Relaxed point defects in Ge3Li6CdTe2S4Se4 (Pc)

Each is one defect in a periodic cell, named by the atoms that it adds and removes. Nearby atoms may have rearranged, and its site needn't be the most stable one. Unless it was free, the lattice is the bulk crystal's, which may come from another functional.

Li in place of one Te atom (Cd4Ge12Li25S16Se16Te7, charge -1), loosely relaxed in r2SCAN:
80
Lattice="3.9624 7.0419 -9.8211 3.9624 -7.0419 -9.8211 -13.9395 0 0.0647" pbc="T T T"
Li 4.277 0.905 -17.376
Te -4.756 1.143 -17.306
Se 0.493 -1.33 -16.588
Li -4.441 -1.629 -16.522
S -6.732 -2.299 -16.243
Li 0.798 0.99 -15.825
Se -1.442 2.239 -15.534
S 5.644 0.988 -15.369
Li -6.426 2.629 -15.29
Ge -7.875 -1.111 -14.801
Cd -0.998 -2.547 -14.734
Te 3.784 -2.325 -14.417
Se -3.263 -1.161 -14.334
Li -2.936 1.346 -13.671
S 1.813 1.376 -13.487
Li 4.221 1.749 -13.544
S -4.988 -4.452 -13.314
S -4.946 2.596 -13.329
Ge -4.511 -2.396 -12.74
Ge -4.605 4.681 -12.695
Se 0.363 4.594 -12.58
Li 2.268 -0.854 -12.526
Se 0.296 -2.484 -12.42
Te -6.779 -1.109 -12.409
Ge 0.628 2.35 -11.877
Ge 0.68 -4.74 -11.823
Li -6.403 1.652 -11.676
Li -6.409 -5.487 -11.642
Se -1.399 1.183 -11.624
S -8.704 2.328 -11.394
S -8.69 -4.727 -11.335
Li -1.136 -1.231 -10.696
Se -3.384 4.89 -10.659
Li -1.046 5.832 -10.736
Se -3.51 -2.11 -10.617
S 3.607 -0.943 -10.507
Li -8.4 -2.514 -10.353
Li -8.316 4.546 -10.403
S 3.65 6.076 -10.387
Ge -9.831 -5.895 -9.878
Ge -9.846 1.141 -9.942
Cd -2.919 2.452 -9.791
Cd -2.846 -4.515 -9.66
Te 1.854 2.426 -9.55
Te 1.863 -4.621 -9.467
Se -5.258 1.17 -9.464
Se -5.207 -5.804 -9.42
Li -4.986 5.732 -8.893
Li 2.145 -1.801 -8.612
Li -4.923 -1.268 -8.634
Li 2.199 5.159 -8.626
S -0.176 -1.161 -8.542
S -0.151 5.763 -8.459
S -6.962 4.452 -8.366
S -6.99 -2.518 -8.328
Ge -6.51 2.368 -7.862
Ge -6.463 -4.596 -7.839
Li 0.442 0.92 -7.538
Te -8.793 1.112 -7.542
Se -1.651 2.404 -7.468
Se -1.606 -4.549 -7.367
Ge -1.347 4.675 -6.97
Ge -0.921 -2.153 -6.669
Li -8.665 -1.7 -6.693
Se -3.366 -1.213 -6.619
S -10.941 -2.294 -6.374
Li -3.13 1.139 -5.748
Se -5.509 2.059 -5.734
S 1.616 0.978 -5.497
Li -10.469 2.488 -5.44
Li -2.69 -3.537 -5.143
Cd -5.208 -2.185 -5.038
Ge 1.563 -1.27 -4.916
Se -7.458 -1.053 -4.525
Li -6.936 1.337 -3.751
Li 0.243 1.953 -3.788
S -2.1 1.227 -3.511
Li -1.556 -0.898 -2.585
Te -10.746 -1.131 -2.47
Se -5.362 1.205 -1.713

Li in place of one Te atom (Cd4Ge12Li25S16Se16Te7, charge -3), loosely relaxed in r2SCAN:
80
Lattice="3.9624 7.0419 -9.8211 3.9624 -7.0419 -9.8211 -13.9395 0 0.0647" pbc="T T T"
Li 4.2 0.988 -17.305
Te -4.779 1.127 -17.335
Li -4.476 -1.659 -16.555
Se 0.48 -1.315 -16.621
S -6.787 -2.168 -16.241
Li 0.804 1.037 -15.915
Se -1.478 2.21 -15.595
S 5.628 1.105 -15.336
Li -6.405 2.661 -15.312
Ge -7.877 -0.992 -14.77
Cd -0.986 -2.449 -14.703
Li 1.645 3.369 -14.661
Te 3.811 -2.304 -14.429
Se -3.319 -1.155 -14.39
S 1.892 1.184 -13.794
Li -2.956 1.326 -13.678
Li 4.187 1.602 -13.462
S -4.961 2.588 -13.334
Ge -4.567 -2.406 -12.809
Ge -4.54 4.658 -12.686
Li 2.26 -0.834 -12.563
Se 0.49 4.537 -12.648
Te -6.795 -1.072 -12.381
Se 0.227 -2.422 -12.349
Li -6.467 -5.484 -11.759
Ge 0.619 -4.693 -11.837
Ge 0.901 2.128 -11.794
Se -1.437 1.127 -11.734
Li -6.427 1.72 -11.634
S -8.709 -4.644 -11.299
S -8.755 2.296 -11.328
Li -0.945 5.737 -10.844
Se -3.567 -2.19 -10.68
Li -1.242 -1.114 -10.617
Se -3.337 4.88 -10.646
S 3.521 -0.873 -10.466
S 3.636 6.135 -10.476
Li -8.364 4.512 -10.396
Li -8.504 -2.426 -10.323
Ge -9.866 -5.854 -9.89
Cd -2.744 2.397 -9.891
Ge -9.883 1.192 -9.765
Cd -2.904 -4.592 -9.75
Se -5.27 -5.855 -9.501
Te 1.813 -4.613 -9.477
Se -5.161 1.239 -9.491
Li -4.999 5.687 -8.919
Li -5.002 -1.244 -8.762
Te 2.156 2.546 -8.84
Li 2.198 5.271 -8.673
Li 2.108 -1.755 -8.593
S -0.201 -1.085 -8.472
S -0.178 5.865 -8.463
S -7.014 -2.554 -8.377
S -6.982 4.411 -8.366
Ge -6.482 -4.63 -7.884
Ge -6.431 2.344 -7.843
Se -1.674 -4.448 -7.474
Te -8.552 0.904 -7.499
Se -1.6 2.445 -7.478
Li 0.506 0.928 -7.384
Ge -1.338 4.719 -6.984
Se -3.467 -1.091 -6.771
Ge -1.131 -2.077 -6.675
Li -8.542 -1.82 -6.634
S -10.856 -2.254 -6.406
Li -3.105 1.201 -5.786
Li -10.6 2.409 -5.808
Se -5.447 2.133 -5.689
S 1.55 0.861 -5.266
Cd -5.008 -2.244 -4.991
Ge 1.591 -1.417 -4.873
Se -7.345 -1.13 -4.514
Li -6.998 1.332 -3.827
Li 0.227 2.013 -3.701
S -9.037 2.608 -3.633
S -2.106 1.351 -3.534
Li -1.638 -0.822 -2.668
Te -10.699 -1.175 -2.451
Se -5.379 1.16 -1.78

Li in place of one Te atom (Cd4Ge12Li25S16Se16Te7, charge +2, atomic moments summing to 0.6 μB), loosely relaxed in r2SCAN:
80
Lattice="3.9624 7.0419 -9.8211 3.9624 -7.0419 -9.8211 -13.9395 0 0.0647" pbc="T T T"
Li -5.064 -0.989 -17.694
Li 4.265 0.975 -17.307
Se 0.526 -1.067 -16.523
S -6.647 -2.21 -16.306
Li 0.847 1.282 -15.555
Se -1.525 2.129 -15.62
S 5.671 1.04 -15.379
Li -6.56 2.727 -15.091
Cd -0.998 -2.328 -14.775
Ge -7.825 -1.049 -14.823
Te 3.83 -2.273 -14.458
Se -3.344 -1.055 -14.436
Li -2.94 1.389 -13.673
Li 4.145 1.877 -13.587
S -4.972 -4.319 -13.507
S 1.801 1.232 -13.334
S -4.975 2.621 -13.32
Ge -4.513 -2.275 -12.78
Ge -4.515 4.696 -12.786
Se 0.337 -2.497 -12.471
Te -6.802 -1.082 -12.413
Li 2.351 -0.895 -12.43
Se 0.209 4.541 -12.369
Li -6.405 -5.335 -11.767
Ge 0.584 2.282 -11.843
Li -6.439 1.661 -11.667
Ge 0.493 -4.66 -11.615
Se -1.459 1.131 -11.583
S -8.742 -4.658 -11.464
S -8.732 2.342 -11.383
Ge 3.5 -5.815 -10.846
Se -3.502 -2.093 -10.663
Li -1.111 -1.241 -10.704
Se -3.569 4.949 -10.634
Li -1.194 5.8 -10.646
Li -8.265 4.541 -10.514
Li -8.454 -2.494 -10.365
S 3.619 -0.921 -10.422
S 3.772 6.186 -10.148
Ge -9.883 1.183 -9.92
Cd -2.944 2.51 -9.863
Cd -3.032 -4.559 -9.795
Se -5.335 -5.858 -9.539
Se -5.275 1.207 -9.462
Te 1.805 2.408 -9.502
Te 1.809 -4.53 -9.343
Li -4.984 -1.303 -8.717
Li -5.02 5.808 -8.738
Li 2.179 -1.725 -8.622
Li 2.043 5.119 -8.63
S -0.19 -1.217 -8.455
S -0.197 5.91 -8.455
S -7.02 -2.561 -8.428
S -7.073 4.535 -8.33
Ge -6.59 -4.66 -7.898
Ge -6.542 2.417 -7.917
Li 0.277 0.959 -7.62
Se -1.719 -4.529 -7.49
Te -8.803 1.172 -7.514
Se -1.696 2.566 -7.497
Ge -1.386 4.839 -6.959
Ge -1.37 -2.271 -6.938
Li -8.387 -1.585 -6.727
Se -3.433 -1.149 -6.65
S -10.685 -2.231 -6.465
Li -3.263 1.273 -6.059
Li -8.191 4.019 -5.935
Se -5.57 2.243 -5.75
S 1.565 0.986 -5.607
Li -10.59 2.565 -5.518
Ge -11.854 -1.085 -5.014
Cd -4.964 -2.498 -4.923
Te -0.127 -2.392 -4.605
Se -7.228 -1.118 -4.539
Li 0.264 2.085 -3.916
Li -6.973 1.326 -3.824
S -1.888 1.093 -2.874
Te -10.734 -1.027 -2.651
Li -1.547 -1.369 -2.372
Se -5.447 1.156 -1.755

Li in place of one Te atom (Cd4Ge12Li25S16Se16Te7, charge -2, atomic moments summing to 0.6 μB), relaxed in r2SCAN:
80
Lattice="3.9624 7.0419 -9.8211 3.9624 -7.0419 -9.8211 -13.9395 0 0.0647" pbc="T T T"
Li 4.243 0.947 -17.355
Te -4.773 1.142 -17.318
Se 0.501 -1.299 -16.599
Li -4.453 -1.63 -16.547
S -6.74 -2.274 -16.245
Li 0.811 1.031 -15.82
Se -1.47 2.224 -15.56
S 5.655 1.015 -15.37
Li -6.411 2.643 -15.312
Ge -7.87 -1.085 -14.801
Cd -0.982 -2.493 -14.725
Li 1.568 3.451 -14.73
Te 3.797 -2.322 -14.43
Se -3.29 -1.166 -14.366
Li -2.97 1.337 -13.683
S 1.879 1.298 -13.609
Li 4.241 1.651 -13.495
S -5.009 -4.46 -13.358
S -4.969 2.598 -13.336
Ge -4.523 -2.407 -12.77
Ge -4.569 4.677 -12.708
Se 0.407 4.616 -12.65
Li 2.278 -0.841 -12.533
Se 0.263 -2.437 -12.383
Te -6.779 -1.108 -12.411
Ge 0.654 -4.701 -11.832
Ge 0.69 2.275 -11.85
Li -6.434 -5.489 -11.685
Se -1.487 1.13 -11.676
Li -6.414 1.673 -11.66
S -8.715 2.322 -11.355
S -8.701 -4.698 -11.323
Li -1 5.796 -10.798
Se -3.367 4.89 -10.662
Se -3.537 -2.159 -10.64
Li -1.195 -1.174 -10.645
S 3.595 -0.915 -10.488
Li -8.436 -2.485 -10.35
Li -8.326 4.546 -10.413
S 3.641 6.106 -10.427
Ge -9.857 -5.873 -9.882
Ge -9.872 1.172 -9.866
Cd -2.87 2.422 -9.846
Cd -2.877 -4.562 -9.688
Se -5.245 -5.835 -9.453
Te 1.839 -4.606 -9.478
Se -5.244 1.199 -9.471
Te 1.953 2.459 -9.261
Li -4.98 5.712 -8.895
Li -4.971 -1.26 -8.712
Li 2.145 -1.779 -8.612
Li 2.209 5.176 -8.64
S -0.171 -1.137 -8.507
S -0.149 5.806 -8.47
S -7.002 -2.539 -8.362
S -6.97 4.446 -8.374
Ge -6.476 -4.614 -7.855
Ge -6.488 2.369 -7.848
Li 0.467 0.925 -7.474
Te -8.715 1.057 -7.504
Se -1.637 2.43 -7.483
Se -1.642 -4.5 -7.4
Ge -1.338 4.7 -6.986
Ge -1.04 -2.107 -6.675
Li -8.606 -1.722 -6.689
Se -3.408 -1.128 -6.741
S -10.89 -2.277 -6.399
Li -3.124 1.177 -5.772
Se -5.483 2.103 -5.714
Li -10.472 2.465 -5.513
S 1.608 0.944 -5.413
Cd -5.084 -2.212 -5.051
Ge 1.585 -1.322 -4.917
Se -7.389 -1.099 -4.543
Li -6.951 1.314 -3.787
Li 0.248 1.977 -3.76
S -2.1 1.31 -3.532
Li -1.625 -0.827 -2.597
Te -10.722 -1.139 -2.481
Se -5.366 1.194 -1.741

Li in place of one Ge atom (Cd4Ge11Li25S16Se16Te8, charge -3), relaxed in r2SCAN:
80
Lattice="3.9624 7.0419 -9.8211 3.9624 -7.0419 -9.8211 -13.9395 0 0.0647" pbc="T T T"
Li 4.342 1.039 -17.474
Te -4.9 1.2 -17.377
Li -4.513 -1.44 -16.666
Se 0.552 -1.105 -16.536
S -6.759 -2.274 -16.257
Li 0.828 1.228 -15.519
Se -1.5 2.152 -15.546
S 5.5 0.958 -15.31
Li -6.379 2.412 -15.329
Cd -0.93 -2.419 -14.75
Ge -7.909 -1.13 -14.782
Te 3.841 -2.531 -14.372
Se -3.264 -1.165 -14.414
Li -2.99 1.303 -13.702
Li 4.07 1.907 -13.549
S -4.912 -4.465 -13.354
S 1.772 1.143 -13.277
S -4.975 2.596 -13.292
Ge -4.491 -2.386 -12.812
Ge -4.57 4.692 -12.788
Se 0.251 -2.488 -12.406
Li 2.353 -1.063 -12.406
Te -6.694 -1.024 -12.444
Se 0.224 4.52 -12.381
S -8.639 -4.385 -11.794
Ge 0.582 2.266 -11.803
Li -6.529 -5.233 -11.71
Ge 0.624 -4.752 -11.732
Se -1.492 1.14 -11.554
Li -6.395 1.653 -11.624
S -8.729 2.105 -11.361
Se -3.504 -2.127 -10.661
Li -1.131 -1.259 -10.668
Se -3.536 4.952 -10.656
S 3.737 5.849 -10.592
Li -1.15 5.856 -10.638
Li -8.428 -2.612 -10.37
Li -8.511 4.351 -10.419
Li -9.668 -5.956 -10.332
S 3.553 -1.062 -10.314
Ge -9.918 1.037 -9.862
Cd -3.029 -4.609 -9.787
Cd -2.972 2.517 -9.8
Se -5.365 -5.817 -9.459
Te 1.888 -4.711 -9.541
Te 1.801 2.37 -9.474
Se -5.273 1.173 -9.428
Li 2.329 5.296 -8.814
Li -5.007 5.819 -8.757
Li -4.964 -1.314 -8.741
Li 2.029 -2.109 -8.636
S -6.962 -2.529 -8.364
S -0.227 -1.212 -8.413
S -6.989 4.465 -8.447
S -0.129 5.853 -8.449
Ge -6.536 2.415 -7.854
Ge -6.645 -4.65 -7.805
Li 0.287 0.944 -7.563
Te -8.812 1.147 -7.46
Se -1.711 2.549 -7.477
Se -1.764 -4.562 -7.438
Ge -1.392 -2.303 -6.908
Ge -1.298 4.831 -6.897
Li -8.499 -1.65 -6.755
Se -3.448 -1.136 -6.671
S -10.771 -2.386 -6.405
Li -3.123 1.259 -5.76
Se -5.488 2.16 -5.747
S 1.605 0.909 -5.571
Li -10.54 2.601 -5.317
Ge -11.889 -1.173 -4.97
Cd -4.965 -2.463 -4.914
Se -7.276 -1.146 -4.568
Te -0.25 -2.35 -4.529
Li -6.885 1.294 -3.813
Li 0.132 1.692 -3.716
S -2.29 1.179 -3.523
Te -10.808 -1.12 -2.552
Li -1.697 -0.921 -2.466
Se -5.46 1.171 -1.735

Li in place of one Ge atom (Cd4Ge11Li25S16Se16Te8, charge -2, atomic moments summing to 0.6 μB), loosely relaxed in r2SCAN:
80
Lattice="3.9624 7.0419 -9.8211 3.9624 -7.0419 -9.8211 -13.9395 0 0.0647" pbc="T T T"
Li 4.48 1.026 -17.503
Te -4.887 1.217 -17.275
Li -4.528 -1.467 -16.682
Se 0.541 -1.108 -16.537
S -6.766 -2.285 -16.266
Li 0.879 1.255 -15.582
Se -1.481 2.14 -15.56
S 5.574 1.007 -15.342
Li -6.374 2.515 -15.299
Cd -0.97 -2.431 -14.759
Ge -7.898 -1.095 -14.822
Te 3.794 -2.375 -14.425
Se -3.32 -1.197 -14.418
Li -3.015 1.304 -13.737
Li 4.085 1.931 -13.59
S -5.026 -4.498 -13.273
S 1.775 1.189 -13.318
S -4.987 2.628 -13.28
Ge -4.536 -2.408 -12.8
Ge -4.557 4.715 -12.759
Se 0.259 -2.452 -12.425
Te -6.776 -1.102 -12.434
Li 2.32 -0.978 -12.419
Se 0.227 4.539 -12.391
Ge 0.69 -4.711 -11.838
Ge 0.573 2.281 -11.832
Li -6.722 -5.214 -11.614
Se -1.5 1.148 -11.601
Li -6.387 1.604 -11.623
S -9.047 -4.517 -11.412
S -8.71 2.084 -11.403
Se -3.523 -2.127 -10.668
Li -1.142 -1.233 -10.662
Se -3.521 4.976 -10.638
S 3.638 5.624 -10.556
Li -1.125 5.853 -10.648
S 3.555 -1.041 -10.354
Li -8.476 4.294 -10.441
Li -8.452 -2.541 -10.317
Li -9.459 -6.415 -10.095
Ge -9.917 1.06 -9.898
Te 2.206 -4.671 -9.752
Cd -3.029 -4.592 -9.786
Cd -2.97 2.515 -9.842
Se -5.397 -5.801 -9.469
Te 1.768 2.304 -9.485
Se -5.263 1.17 -9.417
Li 2.254 5.095 -8.781
Li -5.013 5.824 -8.762
Li -4.968 -1.321 -8.737
Li 2.087 -2.042 -8.644
S -6.985 4.467 -8.455
S -6.978 -2.527 -8.353
S -0.19 -1.208 -8.415
S -0.117 5.865 -8.445
Ge -6.535 2.417 -7.856
Ge -6.644 -4.643 -7.791
Se -1.639 -4.571 -7.5
Li 0.309 0.933 -7.5
Te -8.808 1.148 -7.505
Se -1.7 2.547 -7.506
Ge -1.335 4.821 -6.952
Ge -1.357 -2.305 -6.912
Li -8.486 -1.616 -6.73
Se -3.433 -1.174 -6.689
S -10.777 -2.293 -6.39
Li -3.157 1.244 -5.821
Se -5.521 2.148 -5.732
S 1.604 0.994 -5.48
Li -10.42 2.562 -5.443
Cd -4.967 -2.464 -4.913
Ge -11.908 -1.113 -4.932
Te -0.243 -2.324 -4.534
Se -7.273 -1.124 -4.545
Li -6.923 1.315 -3.75
Li 0.064 1.847 -3.717
S -2.268 1.172 -3.602
Te -10.807 -1.123 -2.549
Li -1.685 -0.916 -2.479
Se -5.368 1.207 -1.687

Cd in place of one S atom (Cd5Ge12Li24S15Se16Te8, charge +2), loosely relaxed in r2SCAN:
80
Lattice="3.9624 7.0419 -9.8211 3.9624 -7.0419 -9.8211 -13.9395 0 0.0647" pbc="T T T"
Li 4.259 0.993 -17.368
Te -4.83 1.15 -17.358
Li 0.314 1.285 -16.788
Li -4.571 -1.659 -16.595
Se 0.413 -1.173 -16.475
S -6.9 -2.278 -16.253
Se -1.62 2.152 -15.559
S 5.699 1.108 -15.468
Li -6.32 2.634 -15.333
Ge -7.877 -0.971 -14.805
Cd -1.132 -2.484 -14.742
Te 3.665 -2.025 -14.399
Se -3.385 -1.125 -14.418
Li 4.43 2.152 -13.753
Li -3.018 1.298 -13.604
S -5.042 -4.426 -13.308
S -4.996 2.621 -13.311
Ge -4.572 -2.35 -12.798
Ge -4.507 4.684 -12.765
Cd 1.999 -0.308 -12.602
Se 0.479 4.273 -12.524
Se 0.136 -2.408 -12.357
Te -6.805 -1.01 -12.428
Ge 0.702 1.97 -11.873
Ge 0.53 -4.718 -11.819
Li 3.113 -3.276 -11.782
Li -6.458 -5.373 -11.623
Se -1.506 1.146 -11.554
Li -6.467 1.764 -11.63
S -8.822 2.301 -11.402
S -8.812 -4.624 -11.344
Li -1.03 5.594 -10.806
Se -3.594 -2.083 -10.663
Li -1.265 -1.149 -10.565
Se -3.487 4.988 -10.648
S 3.503 -0.943 -10.502
Li -8.297 -2.409 -10.376
Li -8.488 4.539 -10.435
S 3.533 6.134 -10.445
Ge 4.01 -5.877 -9.937
Cd -2.92 -4.499 -9.925
Ge -9.926 1.186 -9.873
Cd -2.953 2.534 -9.808
Te 1.785 -4.542 -9.487
Se -5.267 1.222 -9.484
Te 1.777 2.375 -9.464
Se -5.236 -5.816 -9.397
Li -5.038 5.724 -8.774
Li -4.976 -1.217 -8.7
Li 2.06 5.18 -8.67
Li 2.083 -1.742 -8.6
S -0.277 5.917 -8.478
S -6.988 -2.498 -8.391
S -0.222 -1.072 -8.404
S -7.052 4.481 -8.447
Ge -6.562 -4.576 -7.864
Ge -6.529 2.421 -7.909
Se -1.645 -4.438 -7.557
Li 0.34 1.037 -7.479
Te -8.768 1.1 -7.549
Se -1.698 2.557 -7.433
Ge -1.469 4.837 -6.998
Ge -1.403 -2.174 -6.929
Li -8.413 -1.616 -6.681
Se -3.464 -1.079 -6.63
S -10.72 -2.232 -6.474
Se -5.553 2.123 -5.763
Li -3.145 1.312 -5.72
S 1.701 1.043 -5.529
Li -10.351 2.569 -5.498
Ge -11.827 -1.064 -4.988
Cd -4.921 -2.481 -4.89
Te -0.182 -2.241 -4.591
Se -7.218 -1.141 -4.522
Li -7.012 1.329 -3.847
Li 0.285 1.797 -3.772
S -2.106 1.399 -3.478
Te -10.754 -1.099 -2.595
Li -1.72 -0.867 -2.647
Se -5.405 1.1 -1.807

Cd in place of one S atom (Cd5Ge12Li24S15Se16Te8, charge +4), loosely relaxed in r2SCAN:
80
Lattice="3.9624 7.0419 -9.8211 3.9624 -7.0419 -9.8211 -13.9395 0 0.0647" pbc="T T T"
Li 4.207 0.99 -17.32
Te -4.872 1.145 -17.321
Li 0.253 1.252 -16.914
Li -4.539 -1.656 -16.617
Se 0.469 -1.165 -16.423
S -6.853 -2.286 -16.275
Se -1.621 2.106 -15.579
S 5.693 1.079 -15.467
Li -6.336 2.562 -15.237
Ge -7.837 -0.997 -14.819
Cd -1.125 -2.479 -14.74
Se -3.365 -1.104 -14.45
Te 3.752 -2.143 -14.402
Li 4.406 1.919 -13.689
Li -3.01 1.288 -13.63
S -5.039 -4.4 -13.294
S -4.983 2.604 -13.259
Se 1.033 4.058 -13.111
Ge -4.561 -2.311 -12.831
Ge -4.46 4.643 -12.716
Cd 2.122 -0.535 -12.628
Te -6.793 -1.005 -12.438
Se 0.097 -2.353 -12.321
Ge 0.956 1.781 -11.967
Ge 0.513 -4.647 -11.805
Se -1.357 1.394 -11.683
Li -6.456 -5.231 -11.566
Li 3.138 -3.261 -11.638
Li -6.457 1.712 -11.607
S -8.799 2.27 -11.402
S -8.814 -4.627 -11.296
Se -3.568 -1.987 -10.712
Li -1.258 -0.97 -10.568
Se -3.508 4.958 -10.588
Li -1.292 6.069 -10.504
Li -8.286 -2.393 -10.36
S 3.526 -0.976 -10.429
Li -8.557 4.469 -10.364
S 3.547 6.124 -10.45
Cd -3.025 -4.434 -10.036
Ge 3.993 -5.884 -9.908
Ge -9.884 1.167 -9.853
Cd -2.891 2.514 -9.761
Te 1.739 -4.578 -9.459
Se -5.219 1.219 -9.498
Te 1.8 2.391 -9.543
Se -5.269 -5.835 -9.404
Li -5.059 -1.24 -8.809
Li 2.113 5.194 -8.66
Li -5.027 5.726 -8.692
Li 2.014 -1.789 -8.606
S -7.037 4.469 -8.472
S -7.029 -2.522 -8.351
S -0.209 5.888 -8.416
S -0.266 -1.123 -8.326
Ge -6.603 -4.612 -7.865
Ge -6.487 2.42 -7.928
Se -1.723 -4.49 -7.714
Li 0.338 1.013 -7.55
Te -8.727 1.073 -7.542
Se -1.675 2.526 -7.4
Ge -1.582 -2.271 -7.003
Ge -1.445 4.808 -6.967
Se -3.536 -1.007 -6.763
Li -8.482 -1.684 -6.657
S -10.93 -2.282 -6.342
Se -5.537 2.132 -5.778
Li -3.149 1.332 -5.699
S 1.638 1.073 -5.499
Li -10.301 2.619 -5.498
Cd -5.027 -2.46 -5.187
Ge -11.437 -0.808 -4.879
Te -0.673 -2.598 -4.487
Se -7.233 -1.146 -4.491
Li -7.037 1.369 -3.92
Li 0.254 1.934 -3.726
S -2.12 1.477 -3.471
Te -10.696 -1.041 -2.468
Li -1.787 -0.684 -2.519
Se -5.458 1.214 -1.902

Cd in place of one S atom (Cd5Ge12Li24S15Se16Te8, charge -2), loosely relaxed in r2SCAN:
80
Lattice="3.9624 7.0419 -9.8211 3.9624 -7.0419 -9.8211 -13.9395 0 0.0647" pbc="T T T"
Li 4.586 1.125 -17.371
Te -4.368 0.677 -17.274
Se 0.48 -1.144 -16.443
Li -4.395 -2.022 -16.335
S -6.772 -2.315 -16.201
Li 0.95 1.278 -15.649
Li -6.249 2 -15.481
Se -1.391 2.183 -15.479
S 5.592 0.871 -15.19
Cd -0.991 -2.577 -14.692
Ge -7.953 -1.236 -14.692
Te 3.721 -2.453 -14.374
Se -3.295 -1.199 -14.252
Li -3.006 1.363 -13.694
Li 4.176 2.033 -13.561
S 1.841 1.386 -13.391
S -5.061 2.599 -13.398
S -5.006 -4.5 -13.307
Ge -4.548 -2.448 -12.689
Li 2.128 -0.864 -12.684
Ge -4.675 4.673 -12.724
Se 0.265 -2.539 -12.378
Te -6.839 -1.223 -12.318
Se 0.27 4.667 -12.333
Ge 0.612 2.39 -11.873
Se -1.444 1.23 -11.652
Li -6.458 1.59 -11.711
Li -6.464 -5.433 -11.585
Ge 0.835 -4.944 -11.582
S -8.691 2.433 -11.368
S -8.778 -4.783 -11.22
Li -1.243 -1.173 -10.847
S 3.559 -0.936 -10.732
Se -3.532 -2.191 -10.573
Se -3.557 4.88 -10.642
Li -1.209 5.88 -10.601
Li -8.586 4.642 -10.255
Li -8.578 -2.617 -10.217
S 3.342 6.291 -10.224
Li 1.291 -2.608 -10.082
Ge -9.85 1.144 -10.025
Cd -2.788 -4.664 -9.914
Cd -3.006 2.437 -9.853
Ge -9.813 -5.793 -9.555
Se -5.258 1.078 -9.529
Te 1.799 2.375 -9.512
Se -5.133 -5.852 -9.442
Li -5.003 -1.344 -8.691
Li -5.057 5.722 -8.74
S -0.234 -1.116 -8.534
Li 2.062 5.123 -8.537
S -7.037 4.387 -8.365
S -0.204 5.938 -8.357
S -7.01 -2.668 -8.303
Te 2.822 -3.924 -8.222
Cd 2.52 -0.918 -8.072
Ge -6.635 2.248 -7.935
Ge -6.362 -4.71 -7.793
Se -1.536 -4.549 -7.553
Te -8.971 0.829 -7.535
Se -1.755 2.548 -7.518
Li 0.285 1.053 -7.39
Ge -1.29 -2.289 -6.932
Ge -1.406 4.801 -6.908
Li -8.7 -1.977 -6.724
Se -3.386 -1.185 -6.68
Li -3.156 1.227 -5.767
Se -5.551 2.062 -5.791
Li -10.456 2.502 -5.456
S 1.56 1.125 -5.363
Ge -11.526 -0.983 -5.144
Cd -4.973 -2.355 -4.844
Te 0.052 -2.329 -4.704
Se -7.426 -1.224 -4.594
Li -6.961 1.233 -3.852
S -2.192 1.176 -3.614
Li 0.097 1.784 -3.588
Li -1.557 -0.901 -2.685
Te -10.846 -1.097 -2.429
Se -5.402 1.083 -1.876

Cd in place of one S atom (Cd5Ge12Li24S15Se16Te8, charge -4), loosely relaxed in r2SCAN:
80
Lattice="3.9624 7.0419 -9.8211 3.9624 -7.0419 -9.8211 -13.9395 0 0.0647" pbc="T T T"
Te -4.793 1.227 -17.432
Li 4.287 0.949 -17.257
Li 0.184 1.244 -17.031
Li -4.459 -1.411 -16.602
Se 0.461 -1.26 -16.609
S -6.672 -2.226 -16.309
S 5.736 1.021 -15.362
Li -6.269 2.621 -15.376
Se -0.824 1.901 -14.914
Ge -7.814 -1.086 -14.842
Cd -1.001 -2.379 -14.692
Te 3.898 -2.41 -14.407
Se -3.308 -1.074 -14.364
Cd 1.631 1.109 -14.101
Li 4.315 1.618 -13.568
Li -2.723 1.308 -13.395
S -4.979 -4.424 -13.295
S -4.873 2.518 -13.314
Ge -4.516 -2.34 -12.778
Ge -4.533 4.634 -12.771
Li 2.444 -1.009 -12.523
Se 0.341 -2.421 -12.413
Te -6.814 -1.134 -12.418
Ge 0.612 -4.759 -11.91
Se 0.081 4.745 -11.949
Ge 0.624 2.342 -11.798
Li -6.442 1.649 -11.682
Li -6.434 -5.509 -11.603
S -8.753 -4.805 -11.422
S -8.793 2.2 -11.315
Se -1.455 1.104 -11.248
Se -3.481 -2.024 -10.678
Se -3.568 4.912 -10.597
Li -8.609 -2.568 -10.461
Li -1.005 -1.226 -10.453
Li -8.368 4.497 -10.522
S 3.639 6.002 -10.511
S 3.469 -0.969 -10.387
Li -1.336 6.035 -10.443
Cd -3.053 -4.539 -10.095
Ge -9.863 -5.984 -9.927
Ge 3.95 1.124 -9.864
Cd -2.94 2.533 -9.702
Te 1.79 -4.768 -9.545
Se -5.263 -5.744 -9.356
Se -5.298 1.264 -9.446
Te 1.803 2.416 -9.31
Li -5.149 5.82 -8.916
Li -5.03 -1.204 -8.784
S -7.092 -2.277 -8.722
Li 2.182 5.131 -8.716
Li 2.138 -2.012 -8.542
S -7.081 4.495 -8.419
S -0.172 5.838 -8.326
S -0.172 -1.245 -8.126
Ge -6.572 2.436 -7.858
Se -1.665 -4.602 -7.826
Ge -6.486 -4.217 -7.642
Li 0.408 0.985 -7.382
Te -8.787 1.147 -7.44
Se -1.695 2.463 -7.364
Ge -1.385 4.737 -6.863
Ge -1.483 -2.466 -6.803
Li -8.389 -1.587 -6.847
Se -3.559 -1.293 -6.666
S -10.609 -2.26 -6.471
Li -3.199 1.111 -5.765
Se -5.522 2.207 -5.737
S 1.776 1.15 -5.501
Li -10.353 2.625 -5.497
Ge 1.806 -1.164 -5.154
Cd -4.752 -2.578 -4.59
Se -7.176 -1.305 -4.582
Te -0.85 -3.062 -4.408
Li -7.031 1.2 -3.969
Li 0.23 1.835 -3.829
S -2.143 1.188 -3.582
Te -10.722 -1.176 -2.619
Li -1.786 -1.04 -2.642
Se -5.471 1.181 -1.943
